Relaxed point defects in In9As8Te2Rb (I-4m2)

Each is one defect in a periodic cell, named by the atoms that it adds and removes. Nearby atoms may have rearranged, and its site needn't be the most stable one. Unless it was free, the lattice is the bulk crystal's, which may come from another functional.

One In vacancy (As48In53Rb6Te12, charge -3), relaxed in r2SCAN+rVV10:
119
Lattice="8.644 4.322 0 8.644 -8.644 0 -2.161 -2.161 -32.0062" pbc="T T T"
In 10.791 -6.626 -31.853
In 6.47 -6.495 -31.909
In 10.812 -2.156 -31.908
In 2.152 -2.033 -31.864
In 6.492 -2.024 -31.853
In 6.487 2.029 -31.868
As 6.468 -8.682 -30.467
As 10.831 -4.356 -30.472
As 2.174 -4.289 -30.466
As 6.457 -4.296 -30.472
As 2.453 -0.009 -30.243
As 6.189 0.005 -30.245
In 8.74 -8.671 -29.084
In 8.546 0.025 -29.083
In 8.644 -4.327 -28.975
In 12.975 -4.474 -28.871
In 4.314 -4.177 -28.873
As 12.972 -6.853 -27.729
As 4.318 -1.799 -27.73
As 4.323 -6.486 -27.533
As 8.663 -6.519 -27.495
As 0.001 -2.162 -27.492
As 8.627 -2.131 -27.499
In 10.938 -6.508 -26.118
In 2.275 -2.156 -26.13
In 6.354 -2.144 -26.121
In 6.373 2.151 -26.131
In 6.48 -6.487 -26.027
In 10.808 -2.16 -26.03
As 6.476 -8.673 -24.524
As 10.815 -4.351 -24.531
As 2.17 -4.297 -24.524
As 6.474 -4.296 -24.529
As 2.163 -0.012 -24.525
As 6.483 0.006 -24.527
In 8.646 -4.325 -23.053
In 8.649 -8.657 -23.046
In 4.323 -4.322 -23.026
In 12.966 -4.324 -23.026
In 4.324 -0.002 -23.039
In 8.641 0.012 -23.046
As 4.324 -6.484 -21.481
As 8.636 -6.486 -21.501
As 12.965 -6.487 -21.48
As 0.002 -2.162 -21.479
As 4.328 -2.159 -21.479
As 8.656 -2.16 -21.503
In 6.488 -6.481 -19.988
In 10.795 -6.479 -19.999
In 2.166 -2.157 -19.985
In 6.499 -2.165 -19.999
In 10.804 -2.16 -19.99
In 6.482 2.158 -19.985
Te 6.48 -8.642 -18.187
Te 2.164 -4.321 -18.188
Te 6.482 -4.32 -18.19
Te 10.805 -4.321 -18.191
Te 2.157 0.008 -18.19
Te 6.481 -0.007 -18.189
Rb 4.321 -6.48 -16.068
Rb 8.639 -6.479 -16.061
Rb 12.968 -6.481 -16.073
Rb 0 -2.158 -16.069
Rb 4.319 -2.155 -16.072
Rb 8.643 -2.157 -16.062
Te 6.479 -4.314 -13.861
Te 10.804 -4.314 -13.859
Te 15.124 -4.314 -13.864
Te 2.159 0.01 -13.861
Te 6.482 0.007 -13.861
Te 10.805 0.008 -13.858
In 8.642 -8.642 -12.078
In 4.322 -4.319 -12.075
In 8.641 -4.316 -12.077
In 12.966 -4.319 -12.076
In 4.321 0.006 -12.077
In 8.641 0.004 -12.076
As 8.643 -6.48 -10.567
As 12.967 -6.479 -10.563
As 4.324 -2.156 -10.565
As 8.643 -2.157 -10.564
As 12.967 -2.159 -10.564
As 8.643 2.164 -10.564
In 6.484 -6.484 -9.024
In 10.803 -6.479 -9.028
In 2.163 -2.161 -9.028
In 6.483 -2.156 -9.023
In 10.805 -2.159 -9.026
In 6.484 2.162 -9.022
As 6.482 -4.321 -7.525
As 10.801 -4.32 -7.524
As 15.123 -4.322 -7.521
As 2.159 0.002 -7.53
As 6.486 0.003 -7.519
As 10.807 0.001 -7.525
In 8.645 -8.65 -5.978
In 4.323 -4.325 -5.973
In 8.64 -4.319 -5.973
In 12.96 -4.327 -5.971
In 4.318 0.005 -5.978
In 8.65 0.001 -5.97
As 8.634 -6.486 -4.49
As 12.958 -6.486 -4.48
As 4.328 -2.159 -4.49
As 8.646 -2.161 -4.478
As 12.96 -2.164 -4.481
As 8.65 2.161 -4.481
In 6.477 -6.507 -2.922
In 10.785 -6.493 -2.926
In 2.176 -2.155 -2.925
In 10.804 -2.163 -2.912
In 6.482 -2.135 -2.921
In 6.483 2.159 -2.926
As 6.479 -4.322 -1.467
As 10.804 -4.332 -1.442
As 15.118 -4.334 -1.432
As 2.16 -0.002 -1.438
As 6.485 0.011 -1.43
As 10.8 0.006 -1.442

One In vacancy (As48In53Rb6Te12, charge -2, atomic moments summing to 0.6 μB), relaxed in r2SCAN+rVV10:
119
Lattice="8.644 4.322 0 8.644 -8.644 0 -2.161 -2.161 -32.0062" pbc="T T T"
In 10.82 -6.592 -31.87
In 6.47 -6.49 -31.914
In 10.812 -2.161 -31.913
In 2.165 -2.068 -31.877
In 6.466 -2.056 -31.867
In 6.475 2.058 -31.879
As 6.486 -8.671 -30.46
As 2.154 -4.304 -30.457
As 6.447 -4.302 -30.463
As 10.841 -4.349 -30.462
As 2.419 -0.014 -30.277
As 6.214 0.008 -30.278
In 8.728 -8.672 -29.026
In 8.644 -4.327 -28.98
In 8.551 0.025 -29.032
In 12.986 -4.472 -28.859
In 4.302 -4.18 -28.861
As 12.976 -6.867 -27.76
As 4.307 -1.786 -27.761
As 4.321 -6.486 -27.536
As 8.666 -6.506 -27.49
As -0.001 -2.165 -27.467
As 8.619 -2.142 -27.497
In 10.947 -6.515 -26.117
In 2.29 -2.156 -26.118
In 6.342 -2.135 -26.121
In 6.353 2.149 -26.119
In 6.473 -6.485 -26.019
In 10.81 -2.163 -26.021
As 6.469 -8.672 -24.532
As 10.818 -4.358 -24.543
As 2.171 -4.299 -24.532
As 6.468 -4.289 -24.543
As 2.166 -0.011 -24.531
As 6.477 0.004 -24.533
In 8.643 -4.324 -23.061
In 8.645 -8.66 -23.049
In 4.323 -4.322 -23.023
In 12.963 -4.324 -23.022
In 4.322 -0.002 -23.033
In 8.641 0.013 -23.049
As 4.322 -6.483 -21.49
As 8.633 -6.485 -21.518
As 12.962 -6.487 -21.487
As 0 -2.162 -21.49
As 4.326 -2.16 -21.487
As 8.655 -2.161 -21.518
In 6.487 -6.48 -19.992
In 10.79 -6.479 -20.002
In 2.164 -2.158 -19.986
In 6.499 -2.165 -20.002
In 10.801 -2.159 -19.992
In 6.48 2.16 -19.986
Te 6.481 -8.64 -18.198
Te 2.158 -4.322 -18.196
Te 6.488 -4.319 -18.199
Te 10.797 -4.32 -18.202
Te 2.162 0.008 -18.201
Te 6.488 -0.007 -18.201
Rb 4.322 -6.478 -16.06
Rb 8.64 -6.472 -16.055
Rb 12.969 -6.48 -16.067
Rb -0.001 -2.157 -16.059
Rb 4.321 -2.152 -16.067
Rb 8.647 -2.157 -16.055
Te 6.484 -4.314 -13.852
Te 15.127 -4.309 -13.853
Te 6.484 0.012 -13.855
Te 10.808 -4.312 -13.848
Te 2.163 0.011 -13.846
Te 10.806 0.013 -13.849
In 8.643 -8.64 -12.072
In 4.325 -4.316 -12.071
In 8.644 -4.315 -12.071
In 12.97 -4.319 -12.071
In 4.327 0.007 -12.071
In 8.642 0.004 -12.072
As 8.644 -6.479 -10.559
As 12.97 -6.479 -10.555
As 4.327 -2.155 -10.558
As 8.644 -2.155 -10.556
As 12.97 -2.157 -10.558
As 8.644 2.165 -10.557
In 6.485 -6.484 -9.023
In 10.806 -6.479 -9.03
In 2.164 -2.16 -9.03
In 6.485 -2.154 -9.021
In 10.808 -2.16 -9.029
In 6.486 2.162 -9.02
As 6.483 -4.32 -7.518
As 10.804 -4.32 -7.522
As 15.123 -4.322 -7.512
As 2.16 0.002 -7.525
As 6.488 0.003 -7.509
As 10.806 0.001 -7.523
In 8.647 -8.65 -5.982
In 4.32 -4.326 -5.981
In 8.644 -4.32 -5.981
In 12.958 -4.325 -5.974
In 4.317 0.004 -5.983
In 8.654 -0.003 -5.971
As 8.638 -6.485 -4.487
As 12.956 -6.487 -4.476
As 4.325 -2.162 -4.487
As 8.652 -2.167 -4.472
As 12.956 -2.16 -4.476
As 8.653 2.161 -4.475
In 6.478 -6.499 -2.941
In 10.787 -6.493 -2.93
In 2.177 -2.157 -2.928
In 10.806 -2.166 -2.91
In 6.483 -2.148 -2.941
In 6.482 2.157 -2.94
As 6.48 -4.324 -1.464
As 10.811 -4.338 -1.428
As 15.127 -4.329 -1.448
As 2.159 -0.002 -1.427
As 6.479 0.001 -1.444
As 10.795 0.007 -1.429

One interstitial Te atom (As48In54Rb6Te13, charge -2), loosely relaxed in r2SCAN+rVV10:
121
Lattice="8.644 4.322 0 8.644 -8.644 0 -2.161 -2.161 -32.0062" pbc="T T T"
In 2.158 -2.158 -32.003
As 6.542 -8.647 -30.615
As 6.415 -4.313 -30.616
As 2.16 -4.319 -30.511
As 10.801 -4.323 -30.543
As 2.154 -0.001 -30.508
As 6.48 0.002 -30.542
In 8.563 -4.314 -29.116
In 13.036 -4.335 -29.115
In 8.628 -8.646 -28.975
In 4.328 -4.32 -28.977
In 4.328 -0.02 -28.993
In 8.632 0.015 -28.991
As 4.387 -6.547 -27.583
As 8.574 -6.421 -27.579
As 12.993 -6.448 -27.588
As 8.608 -2.203 -27.59
As -0.013 -2.162 -27.485
As 4.331 -2.164 -27.484
In 10.784 -6.378 -26.163
In 10.818 -2.285 -26.172
In 6.511 -2.14 -25.973
In 6.449 2.134 -25.975
In 6.479 -6.486 -25.94
In 2.159 -2.171 -25.91
As 2.169 -4.566 -24.636
As 2.156 0.221 -24.627
As 6.491 -8.68 -24.467
As 6.478 -4.293 -24.466
As 10.809 -4.328 -24.525
As 6.483 -0.003 -24.436
In 12.955 -4.357 -22.956
In 8.663 -4.294 -22.96
In 8.624 -8.791 -22.853
In 8.645 0.092 -22.85
In 4.352 -4.185 -22.848
In 4.33 -0.109 -22.84
Te 2.17 -2.18 -22.685
As 4.431 -6.476 -21.482
As 8.543 -6.499 -21.485
As 12.766 -6.506 -21.419
As 8.852 -2.148 -21.42
As -0.483 -2.191 -21.044
As 4.826 -2.14 -21.033
In 6.488 -6.483 -19.852
In 10.627 -6.462 -19.943
In 2.175 -2.167 -19.894
In 10.989 -2.193 -19.943
In 6.938 -2.122 -19.633
In 6.045 2.121 -19.643
Te 2.183 -4.371 -18.143
Te 10.811 -4.326 -18.131
Te 2.145 0.041 -18.144
Te 6.379 -8.578 -17.981
Te 6.597 -4.393 -17.975
Te 6.49 0.003 -17.816
Rb 4.284 -2.215 -16.105
Rb 0.053 -2.111 -16.098
Rb 8.693 -6.522 -15.999
Rb 12.924 -6.47 -15.99
Rb 8.696 -2.174 -15.986
Rb 12.926 -2.129 -16.004
Te 6.482 -4.315 -13.83
Te 10.81 -4.318 -13.814
Te 15.13 -4.323 -13.831
Te 2.176 -0.022 -13.824
Te 6.484 0.001 -13.828
Te 10.802 0.019 -13.826
In 8.647 -8.651 -12.084
In 4.324 -4.314 -12.077
In 8.636 -4.319 -12.072
In 12.981 -4.322 -12.067
In 4.338 -0.005 -12.07
In 8.633 0.009 -12.076
As 8.647 -6.486 -10.577
As 12.971 -6.484 -10.564
As 4.327 -2.161 -10.558
As 8.646 -2.155 -10.572
As 12.971 -2.155 -10.568
As 8.646 2.165 -10.564
In 6.491 -6.48 -9.068
In 10.805 -6.479 -9.07
In 2.163 -2.159 -9.062
In 6.492 -2.158 -9.063
In 10.806 -2.16 -9.071
In 6.487 2.166 -9.062
As 6.494 -4.32 -7.564
As 10.797 -4.319 -7.567
As 15.129 -4.316 -7.561
As 2.159 0.005 -7.565
As 6.489 0.004 -7.561
As 10.805 -0.001 -7.563
In 4.329 -4.321 -6.065
In 12.961 -4.318 -6.064
In 4.322 0.007 -6.061
In 8.646 -8.642 -6.049
In 8.645 -4.319 -6.041
In 8.647 0.001 -6.048
As 12.959 -6.476 -4.568
As 4.326 -2.159 -4.572
As 12.964 -2.158 -4.569
As 8.643 2.163 -4.552
As 8.64 -6.483 -4.546
As 8.643 -2.156 -4.544
In 2.173 -2.162 -3.052
In 6.47 2.168 -3.05
In 6.468 -6.489 -3.041
In 10.807 -6.482 -3.038
In 6.473 -2.153 -3.038
In 10.814 -2.15 -3.041
As 6.46 -4.323 -1.561
As 10.823 -4.314 -1.559
As 2.182 -0.008 -1.558
As 6.459 0.015 -1.556
As 15.123 -4.326 -1.545
As 10.809 0.01 -1.547
In 8.641 -4.318 -0.075
In 0.016 -0.022 -0.052
In 8.628 0.029 -0.054
In 4.318 -4.313 -0.009
In 12.969 -4.332 -0.009

One interstitial Te atom (As48In54Rb6Te13, charge -1, atomic moments summing to 0.6 μB), loosely relaxed in r2SCAN+rVV10:
121
Lattice="8.644 4.322 0 8.644 -8.644 0 -2.161 -2.161 -32.0062" pbc="T T T"
As 2.105 -4.324 -30.559
As 10.765 -4.318 -30.568
As 2.158 -0.005 -30.572
As 6.452 -8.644 -30.543
As 6.428 -4.322 -30.547
As 6.439 -0.003 -30.517
In 8.642 -8.654 -29.073
In 8.598 -4.319 -29.057
In 4.252 -4.319 -29.04
In 12.917 -4.32 -29.048
In 4.273 -0.012 -28.992
In 8.605 -0.012 -29.01
As 4.265 -6.484 -27.56
As 8.635 -6.494 -27.595
As 0.002 -2.145 -27.558
As 12.909 -6.463 -27.544
As 4.257 -2.187 -27.515
As 8.591 -2.187 -27.539
In 6.469 -6.474 -26.111
In 6.471 2.189 -26.089
In 10.749 -6.461 -26.019
In 2.111 -2.185 -25.961
In 6.428 -2.212 -26.009
In 10.755 -2.188 -26.031
As 6.351 0.029 -24.65
As 6.343 -8.613 -24.596
As 2.031 -4.388 -24.51
As 6.454 -4.401 -24.546
As 10.728 -4.318 -24.474
As 2.042 0.034 -24.529
In 8.457 -8.612 -23.058
In 4.225 -4.382 -23.016
In 12.898 -4.333 -22.968
In 8.417 -0.104 -23.031
In 4.209 0.022 -22.998
In 8.566 -4.257 -22.921
As 5.375 -2.177 -22.122
As -0.397 -2.181 -21.643
Te 2.249 -2.192 -21.641
As 8.635 -6.494 -21.482
As 4.36 -6.486 -21.444
As 12.9 -6.505 -21.429
As 8.674 -2.133 -21.323
In 6.523 -6.48 -19.938
In 10.752 -6.546 -19.897
In 10.882 -2.088 -19.896
In 6.361 2.139 -19.82
In 6.459 -2.172 -19.729
In 3.442 -2.174 -19.145
Te 10.813 -4.327 -18.181
Te 6.5 -8.619 -18.127
Te 6.571 -4.419 -18.043
Te 6.583 0.045 -17.996
Te 2.173 -4.419 -17.914
Te 2.157 0.09 -17.948
Rb 8.694 -6.477 -15.962
Rb 12.977 -6.434 -16.009
Rb 8.671 -2.211 -15.965
Rb 12.977 -2.219 -15.999
Rb 0.058 -2.128 -16.018
Rb 4.398 -2.168 -15.773
Te 6.499 -4.356 -13.802
Te 10.821 -4.322 -13.813
Te 15.153 -4.326 -13.831
Te 2.179 0.023 -13.808
Te 6.516 0.035 -13.816
Te 10.814 -0.019 -13.809
In 8.661 -8.636 -12.058
In 4.327 -4.323 -12.051
In 12.994 -4.313 -12.07
In 4.347 0.021 -12.061
In 8.661 -4.313 -12.05
In 8.665 0.017 -12.048
As 8.655 -6.476 -10.552
As 12.98 -6.467 -10.556
As 8.651 -2.15 -10.554
As 12.976 -2.161 -10.553
As 4.337 -2.148 -10.567
As 8.656 2.176 -10.547
In 6.493 -6.475 -9.051
In 10.817 -6.473 -9.055
In 6.488 -2.153 -9.054
In 10.813 -2.156 -9.054
In 2.18 -2.147 -9.056
In 6.492 2.171 -9.049
As 6.483 -4.313 -7.553
As 10.808 -4.315 -7.552
As 2.169 0.01 -7.552
As 6.484 0.007 -7.552
As 10.812 0.01 -7.558
As 15.128 -4.313 -7.548
In 8.649 0.008 -6.054
In 8.648 -8.638 -6.049
In 4.323 -4.319 -6.045
In 8.644 -4.314 -6.05
In 12.966 -4.318 -6.042
In 4.325 0.008 -6.042
As 8.637 -6.476 -4.555
As 8.641 -2.154 -4.555
As 8.638 2.166 -4.554
As 12.955 -6.478 -4.542
As 4.315 -2.157 -4.548
As 12.957 -2.157 -4.544
In 6.478 -6.483 -3.043
In 10.789 -6.48 -3.037
In 2.15 -2.158 -3.042
In 6.479 -2.158 -3.047
In 10.793 -2.159 -3.037
In 6.477 2.162 -3.043
As 6.47 -4.319 -1.552
As 6.474 0 -1.55
As 10.789 -4.32 -1.541
As 15.125 -4.321 -1.549
As 2.139 0.001 -1.544
As 10.779 0.005 -1.546
In 8.625 -4.322 -0.032
In 12.962 -4.321 -0.045
In 4.308 -0.006 -0.047
In 8.623 0.008 -0.021
In 12.947 0.004 -0.048
In 8.63 4.313 -0.017

One interstitial As atom (As49In54Rb6Te12, charge +1), relaxed in r2SCAN+rVV10:
121
Lattice="8.644 4.322 0 8.644 -8.644 0 -2.161 -2.161 -32.0062" pbc="T T T"
As 6.484 -8.636 -30.534
As 2.14 -4.312 -30.525
As 6.473 -4.312 -30.526
As 10.799 -4.313 -30.523
As 2.152 0.013 -30.519
As 6.475 0.011 -30.516
In 8.635 -8.624 -29.025
In 4.304 -4.309 -29.042
In 8.635 -4.306 -29.034
In 12.971 -4.314 -29.043
In 4.313 0.02 -29.023
In 8.633 0.019 -29.015
As 4.33 -6.475 -27.544
As 8.65 -6.461 -27.52
As 12.968 -6.459 -27.519
As 4.308 -2.152 -27.535
As 8.638 -2.151 -27.522
As -0.011 -2.136 -27.512
In 10.818 -2.174 -26.055
In 6.483 -6.455 -26.041
In 10.811 -6.442 -26.024
In 6.465 -2.163 -26.044
In 2.155 -2.137 -26.029
In 6.476 2.182 -26.01
As 2.186 -4.327 -24.568
As 6.465 -8.602 -24.521
As 6.498 -4.307 -24.515
As 10.8 -4.293 -24.49
As 2.196 0.036 -24.526
As 6.468 -0.004 -24.537
In 8.658 -8.606 -23.084
In 4.323 -4.29 -23.051
In 8.662 -0.065 -23.11
In 8.639 -4.278 -22.987
In 12.967 -4.266 -22.996
In 4.338 0.051 -22.998
As 0.036 -2.186 -21.679
As 8.652 -6.475 -21.505
As 4.273 -6.41 -21.49
As 13.05 -6.424 -21.483
As 4.371 -2.14 -21.526
As 8.635 -2.124 -21.45
In 10.844 -6.352 -20.066
In 6.465 -6.309 -20.062
In 2.159 -2.246 -20.137
In 6.647 2.147 -20.023
In 6.47 -2.087 -19.933
In 10.788 -2.098 -19.925
Te 2.204 0.02 -18.306
Te 6.151 -8.441 -18.202
Te 6.478 -4.256 -18.17
Te 10.879 -4.3 -18.166
Te 2.034 -4.232 -18.168
Te 6.194 0.085 -18.156
As -0.215 -1.136 -18.083
Rb 8.622 -6.528 -15.988
Rb 8.586 -2.132 -15.998
Rb 4.248 -6.377 -15.894
Rb 4.197 -2.213 -15.884
Rb 13 -6.47 -15.794
Rb 8.615 1.951 -15.134
Te 6.47 -4.337 -13.824
Te 10.759 -4.335 -13.847
Te 15.076 -4.255 -13.799
Te 2.145 0.041 -13.794
Te 6.389 -0.182 -13.705
Te 10.823 -0.163 -13.686
In 8.625 -4.329 -12.052
In 8.606 -8.6 -12.023
In 4.369 -4.333 -11.978
In 12.903 -4.302 -12.045
In 8.601 -0.092 -11.958
In 4.244 -0.007 -11.952
As 8.609 2.156 -10.579
As 8.622 -6.465 -10.519
As 12.934 -6.453 -10.53
As 4.282 -2.178 -10.492
As 8.615 -2.227 -10.476
As 12.955 -2.177 -10.503
In 6.466 -6.499 -8.997
In 10.783 -6.471 -9.008
In 2.1 -2.176 -9.021
In 6.44 -2.172 -8.986
In 10.795 -2.168 -8.995
In 6.466 2.171 -9.041
As 6.456 -4.336 -7.506
As 10.792 -4.324 -7.501
As 15.122 -4.336 -7.513
As 2.139 -0.004 -7.537
As 6.465 0.014 -7.533
As 10.774 -0.002 -7.515
In 8.639 -8.643 -6.009
In 4.295 -4.321 -6.008
In 8.622 -4.317 -6.007
In 12.96 -4.327 -6.007
In 4.302 0.007 -6.029
In 8.616 0.002 -6.011
As 8.627 -6.48 -4.515
As 12.952 -6.488 -4.515
As 4.306 -2.151 -4.525
As 8.621 -2.156 -4.513
As 12.95 -2.161 -4.517
As 8.631 2.162 -4.516
In 6.466 -6.479 -3.012
In 10.789 -6.477 -3.015
In 2.15 -2.157 -3.017
In 6.46 -2.152 -3.012
In 10.788 -2.157 -3.018
In 6.471 2.163 -3.014
As 6.469 -4.314 -1.516
As 10.796 -4.315 -1.518
As 15.119 -4.318 -1.516
As 2.154 0.005 -1.52
As 6.474 0.007 -1.51
As 10.796 0.005 -1.52
In 8.641 -8.641 -0.021
In 8.635 -4.31 -0.024
In 12.959 -4.313 -0.019
In 4.311 0.013 -0.016
In 8.64 0.012 -0.016
In 12.954 0.007 -0.018

One interstitial As atom (As49In54Rb6Te12, charge +3), loosely relaxed in r2SCAN+rVV10:
121
Lattice="8.644 4.322 0 8.644 -8.644 0 -2.161 -2.161 -32.0062" pbc="T T T"
As 6.488 -8.639 -30.525
As 2.15 -4.326 -30.523
As 6.487 -4.321 -30.518
As 10.8 -4.323 -30.519
As 2.152 0.005 -30.52
As 6.488 -0.006 -30.523
In 8.64 -8.643 -29.02
In 4.316 -4.324 -29.044
In 8.645 -4.322 -29.018
In 12.969 -4.315 -29.043
In 4.321 0.003 -29.045
In 8.643 -0.001 -29.018
As 4.323 -6.481 -27.516
As 8.641 -6.482 -27.495
As 12.986 -6.478 -27.531
As 0 -2.16 -27.498
As 4.302 -2.162 -27.531
As 8.647 -2.161 -27.493
In 10.833 -6.476 -26.054
In 6.454 -2.169 -26.054
In 6.468 -6.483 -26.016
In 2.163 -2.169 -26.019
In 10.822 -2.161 -26.015
In 6.481 2.167 -26.018
As 6.485 -8.642 -24.481
As 2.167 -4.324 -24.481
As 6.466 -4.309 -24.503
As 10.831 -4.337 -24.504
As 2.185 0.016 -24.52
As 6.468 -0.017 -24.519
In 8.649 -4.326 -23.06
In 8.682 -8.586 -23.047
In 4.327 -4.373 -22.997
In 12.972 -4.272 -22.998
In 8.617 -0.062 -23.047
In 4.326 -0.002 -23.025
As 0.005 -2.162 -21.611
As 8.564 -6.452 -21.495
As 8.732 -2.198 -21.499
As 4.326 -6.483 -21.4
As 12.964 -6.484 -21.405
As 4.333 -2.162 -21.403
In 10.681 -6.266 -20.007
In 2.047 -2.364 -20.023
In 6.617 -2.377 -20.007
In 6.607 2.358 -20.024
In 6.474 -6.469 -19.884
In 10.821 -2.175 -19.887
As 4.326 0.004 -19.494
Te 1.968 -0.008 -18.224
Te 6.684 0.006 -18.224
Te 6.662 -8.634 -18.09
Te 1.991 -4.335 -18.087
Te 6.455 -4.334 -18.072
Te 10.846 -4.309 -18.075
Rb 13.002 -6.453 -15.854
Rb 4.294 -2.191 -15.856
Rb 12.97 -2.158 -15.863
Rb 8.655 -6.423 -15.789
Rb 8.632 -2.219 -15.792
Rb 8.643 2.163 -15.717
Te 6.465 -4.323 -13.805
Te 10.822 -4.318 -13.8
Te 15.124 -4.304 -13.815
Te 2.171 0.022 -13.839
Te 6.475 -0.019 -13.838
Te 10.811 -0.027 -13.814
In 8.651 -8.634 -12.042
In 4.314 -4.33 -12.016
In 8.642 -4.321 -12.035
In 12.976 -4.322 -12.018
In 4.322 -0.002 -12.042
In 8.639 -0.01 -12.044
As 8.646 2.161 -10.566
As 8.649 -6.48 -10.547
As 12.971 -6.49 -10.547
As 4.317 -2.157 -10.548
As 8.641 -2.161 -10.546
As 12.965 -2.164 -10.531
In 6.489 -6.483 -9.028
In 10.81 -6.482 -9.032
In 2.155 -2.16 -9.036
In 6.479 -2.158 -9.034
In 10.8 -2.161 -9.026
In 6.492 2.159 -9.039
As 6.483 -4.319 -7.541
As 10.803 -4.323 -7.536
As 15.129 -4.326 -7.542
As 2.158 0 -7.541
As 6.483 0.002 -7.541
As 10.802 0.003 -7.539
In 8.643 -8.645 -6.031
In 4.322 -4.322 -6.035
In 8.641 -4.32 -6.031
In 12.969 -4.323 -6.033
In 4.32 0.003 -6.035
In 8.642 0 -6.03
As 8.638 -6.483 -4.535
As 12.964 -6.483 -4.533
As 4.319 -2.159 -4.537
As 8.637 -2.16 -4.532
As 12.968 -2.161 -4.537
As 8.639 2.16 -4.532
In 6.48 -6.483 -3.028
In 10.8 -6.483 -3.035
In 2.158 -2.162 -3.034
In 6.475 -2.161 -3.029
In 10.804 -2.163 -3.04
In 6.48 2.159 -3.028
As 6.481 -4.321 -1.522
As 10.805 -4.32 -1.532
As 15.128 -4.323 -1.521
As 2.16 0 -1.53
As 6.48 0 -1.519
As 10.805 -0.003 -1.534
In 8.649 -4.318 -0.031
In 12.963 -4.321 -0.031
In 0.005 -0.001 -0.025
In 4.316 0 -0.025
In 8.649 -0.004 -0.031
In 12.96 -0.003 -0.03

One interstitial As atom (As49In54Rb6Te12, charge -1), loosely relaxed in r2SCAN+rVV10:
121
Lattice="8.644 4.322 0 8.644 -8.644 0 -2.161 -2.161 -32.0062" pbc="T T T"
As 6.409 -8.632 -30.513
As 2.098 -4.309 -30.509
As 6.409 -4.308 -30.51
As 10.737 -4.31 -30.508
As 2.097 0.014 -30.512
As 6.415 0.011 -30.505
In 8.571 -8.63 -29.001
In 4.25 -4.311 -28.98
In 8.567 -4.312 -28.993
In 12.893 -4.312 -28.985
In 4.249 0.012 -28.983
In 8.577 0.011 -28.99
As 4.23 -6.475 -27.488
As 8.538 -6.475 -27.504
As 12.867 -6.471 -27.489
As 8.559 -2.152 -27.501
As -0.095 -2.144 -27.506
As 4.224 -2.148 -27.487
In 6.384 -6.479 -25.958
In 10.688 -6.471 -25.979
In 10.708 -2.166 -25.964
In 2.05 -2.143 -25.967
In 6.394 -2.147 -25.982
In 6.39 2.179 -25.977
As 6.37 -8.643 -24.466
As 2.042 -4.314 -24.495
As 6.393 -4.302 -24.491
As 10.703 -4.327 -24.473
As 2.046 0.021 -24.481
As 6.392 0.015 -24.494
In 4.217 -4.323 -22.995
In 4.227 0.071 -22.98
In 8.532 -8.627 -22.946
In 12.856 -4.359 -22.921
In 8.544 -4.316 -22.944
In 8.538 -0.019 -22.948
As 4.08 -6.47 -21.523
As 8.435 -6.472 -21.451
As -0.143 -2.164 -21.469
As 4.151 -2.126 -21.545
As 12.749 -6.5 -21.398
As 8.435 -2.165 -21.435
In 6.195 -6.383 -19.959
In 2.028 -2.127 -19.978
In 6.216 -2.28 -19.926
In 10.562 -2.229 -19.87
In 6.325 2.175 -19.949
In 10.486 -6.359 -19.783
Te 11.897 -4.276 -18.458
Te 6.849 -8.588 -18.274
As 5.956 -4.342 -18.335
Te 2.184 -4.3 -18.198
Te 8.61 -4.342 -18.222
Te 2.278 0.013 -18.175
Te 6.541 -0.036 -18.227
Rb 0.067 -2.171 -16.071
Rb 4.402 -2.139 -16.065
Rb 13.086 -6.537 -16.01
Rb 4.449 -6.42 -15.955
Rb 8.731 -6.682 -15.759
Rb 8.719 -1.93 -15.817
Te 6.541 -4.287 -13.866
Te 10.855 -4.308 -13.878
Te 15.151 -4.37 -13.807
Te 2.233 -0.05 -13.797
Te 6.511 0.049 -13.794
Te 10.877 0.072 -13.805
In 8.686 -8.646 -12.064
In 4.406 -4.295 -12.069
In 8.701 -4.302 -12.1
In 12.976 -4.315 -12.072
In 8.697 0.025 -12.06
In 4.366 0.012 -12.024
As 8.668 -6.463 -10.579
As 8.676 -2.152 -10.569
As 12.993 -2.145 -10.571
As 12.979 -6.459 -10.541
As 4.358 -2.154 -10.534
As 8.669 2.174 -10.54
In 6.507 -6.468 -9.064
In 10.833 -2.145 -9.058
In 10.81 -6.465 -9.048
In 2.186 -2.15 -9.038
In 6.521 -2.148 -9.042
In 6.498 2.18 -9.042
As 6.49 -4.313 -7.544
As 10.805 -4.303 -7.545
As 15.129 -4.3 -7.543
As 2.16 0.017 -7.541
As 6.486 0.015 -7.54
As 10.808 0.008 -7.539
In 8.641 -8.631 -6.03
In 4.324 -4.314 -6.032
In 8.644 -4.308 -6.03
In 12.962 -4.308 -6.035
In 4.319 0.014 -6.031
In 8.643 0.013 -6.029
As 8.623 -6.47 -4.528
As 12.941 -6.468 -4.53
As 4.298 -2.149 -4.532
As 8.618 -2.147 -4.527
As 12.942 -2.149 -4.527
As 8.621 2.174 -4.528
In 6.456 -6.471 -3.016
In 10.777 -6.469 -3.012
In 2.134 -2.149 -3.015
In 6.452 -2.148 -3.015
In 10.775 -2.146 -3.014
In 6.454 2.177 -3.017
As 6.436 -4.31 -1.518
As 10.759 -4.307 -1.515
As 15.084 -4.309 -1.516
As 2.118 0.012 -1.515
As 6.437 0.015 -1.519
As 10.76 0.014 -1.513
In 8.592 -4.308 0
In 12.918 -4.307 -0.001
In 17.241 -4.312 0.002
In 4.276 0.013 0.001
In 8.592 0.015 0.001
In 12.919 0.012 0.003
